Relaxed structures: In0.0625Al0.625Ga0.3125N/GaN on GaN(0001)

Each layer is strained to the substrate's lattice, and an alloy is one quasirandom cell.

A superlattice of the two layers (Al14Ga33InN48), relaxed in r2SCAN:
96
Lattice="6.364 0 0 -3.182 5.5114 0 0 0 30.7421" pbc="T T T"
N -0.002 1.837 0.667
N 3.183 1.798 0.665
N -1.558 4.609 0.663
N 1.557 4.611 0.655
Al 1.585 0.92 1.227
Al 4.778 0.917 1.234
Al 0.002 3.668 1.233
Ga 3.178 3.674 1.264
N 1.582 0.922 3.108
N 4.783 0.88 3.125
N 0.037 3.681 3.121
N 3.148 3.691 3.231
Ga 0 1.837 3.785
Ga 3.184 1.802 3.77
Ga -1.561 4.604 3.767
Al 1.564 4.605 3.761
N 1.456 4.666 5.643
N 3.181 1.683 5.713
N -1.458 4.666 5.705
N 0.001 1.837 5.769
Al 1.596 0.909 6.338
Al 4.768 0.902 6.324
Al 0.007 3.686 6.333
In 3.174 3.679 6.333
N 1.556 0.894 8.245
N 4.813 0.89 8.233
N 0.006 3.675 8.254
N 3.184 3.714 8.455
Al 0 1.836 8.851
Ga 3.187 1.809 8.896
Al -1.568 4.601 8.894
Al 1.574 4.602 8.895
N -0.001 1.841 10.767
N 3.186 1.789 10.837
N -1.539 4.622 10.781
N 1.542 4.625 10.776
Al 1.584 0.92 11.374
Al 4.783 0.917 11.385
Al 0.004 3.675 11.375
Ga 3.181 3.688 11.362
N 1.586 0.921 13.256
N 4.78 0.879 13.276
N 0.038 3.693 13.269
N 3.148 3.699 13.318
Ga 0 1.84 13.907
Ga 3.184 1.834 13.9
Ga -1.584 4.596 13.905
Al 1.587 4.597 13.9
N 1.588 4.595 15.799
N 0 1.839 15.858
N 3.182 1.837 15.854
N -1.588 4.595 15.857
Ga 1.592 0.92 16.486
Ga 4.772 0.912 16.477
Ga 0.007 3.68 16.479
Ga 3.175 3.68 16.472
N 1.59 0.92 18.44
N 4.772 0.917 18.435
N 0.002 3.677 18.436
N 3.178 3.678 18.432
Ga -0.001 1.839 19.07
Ga 3.182 1.84 19.068
Ga -1.592 4.593 19.068
Ga 1.591 4.594 19.076
N -0.002 1.839 21.028
N 3.181 1.839 21.027
N -1.592 4.594 21.027
N 1.59 4.595 21.032
Ga 1.59 0.92 21.661
Ga 4.772 0.921 21.663
Ga -0.002 3.676 21.663
Ga 3.181 3.676 21.663
N 1.59 0.92 23.62
N 4.771 0.92 23.622
N -0.002 3.676 23.622
N 3.181 3.676 23.621
Ga -0.001 1.838 24.255
Ga 3.18 1.839 24.257
Ga -1.593 4.595 24.257
Ga 1.59 4.594 24.256
N -0.001 1.838 26.213
N 3.18 1.838 26.215
N -1.593 4.594 26.215
N 1.59 4.594 26.215
Ga 1.589 0.92 26.848
Ga 4.772 0.92 26.846
Ga -0.002 3.675 26.846
Ga 3.181 3.675 26.849
N 1.59 0.919 28.807
N 4.772 0.92 28.803
N -0.002 3.673 28.802
N 3.181 3.674 28.811
Ga -0.002 1.838 29.444
Ga 3.182 1.836 29.444
Ga -1.591 4.592 29.444
Ga 1.589 4.594 29.44
